Relaxed structures from a DFT study of these cases:
- cleavage on the (0001) plane of Zn (P63/mmc)
- the (0001) surface of Zn (P63/mmc); cut between atomic planes 2.46 Å apart

They can include metastable forms, forms that only their symmetry keeps from distorting, and reference structures, such as a clean host or a free molecule. Many lattices were held, and may come from another functional. Learned potentials proposed many of the starting structures, and made any amorphous part.

The crystal (Zn), relaxed in r2SCAN with the lattice free:
{"group": "P6_3/mmc", "cell": {"a": 2.608, "c": 4.92}, "sites": [["Zn", "2c", "1/3", "2/3", 0.25]]}

A slab (8 Zn atoms), relaxed in r2SCAN with the first 2 atoms held:
8
Lattice="2.6085 0 0 1.3042 2.259 0 0 0 29.7" pbc="T T F"
Zn 1.304 0.753 13.63
Zn 2.608 1.506 16.09
Zn 2.616 1.499 6.397
Zn 1.315 0.745 8.847
Zn 2.615 1.501 11.225
Zn 1.299 0.757 18.48
Zn 2.603 1.513 20.864
Zn 1.299 0.763 23.306

The crystal (Zn), relaxed in PBEsol with the lattice free:
{"group": "P6_3/mmc", "cell": {"a": 2.609, "c": 4.816}, "sites": [["Zn", "2c", "1/3", "2/3", 0.25]]}

The crystal (Zn), relaxed in RPBE with the lattice free:
{"group": "P6_3/mmc", "cell": {"a": 2.674, "c": 5.18}, "sites": [["Zn", "2c", "1/3", "2/3", 0.25]]}

A slab (16 Zn atoms), relaxed in r2SCAN with the first 4 atoms held:
16
Lattice="2.6085 0 0 0 4.518 0 0 0 29.7" pbc="T T F"
Zn 1.304 0.753 13.63
Zn 0 3.012 13.63
Zn 0 1.506 16.09
Zn 1.304 3.765 16.09
Zn 0 1.508 6.369
Zn 1.304 3.767 6.369
Zn 1.304 0.754 8.815
Zn 0 3.013 8.815
Zn 0 1.507 11.208
Zn 1.304 3.766 11.208
Zn 1.304 0.752 18.512
Zn 0 3.011 18.512
Zn 0 1.505 20.905
Zn 1.304 3.764 20.905
Zn 1.304 0.751 23.351
Zn 0 3.01 23.351

A slab (16 Zn atoms), relaxed in r2SCAN with the first 4 atoms held:
16
Lattice="2.6085 0 0 0 4.518 0 0 0 29.7" pbc="T T F"
Zn 1.304 0.753 13.63
Zn 0 3.012 13.63
Zn 0 1.506 16.09
Zn 1.304 3.765 16.09
Zn 0.004 1.575 6.345
Zn 1.309 3.835 6.345
Zn 1.305 0.81 8.79
Zn 0.001 3.069 8.79
Zn 2.606 1.54 11.19
Zn 1.302 3.799 11.19
Zn 1.307 0.719 18.529
Zn 0.002 2.978 18.529
Zn 2.607 1.449 20.929
Zn 1.303 3.708 20.929
Zn 1.3 0.684 23.374
Zn 2.604 2.943 23.374
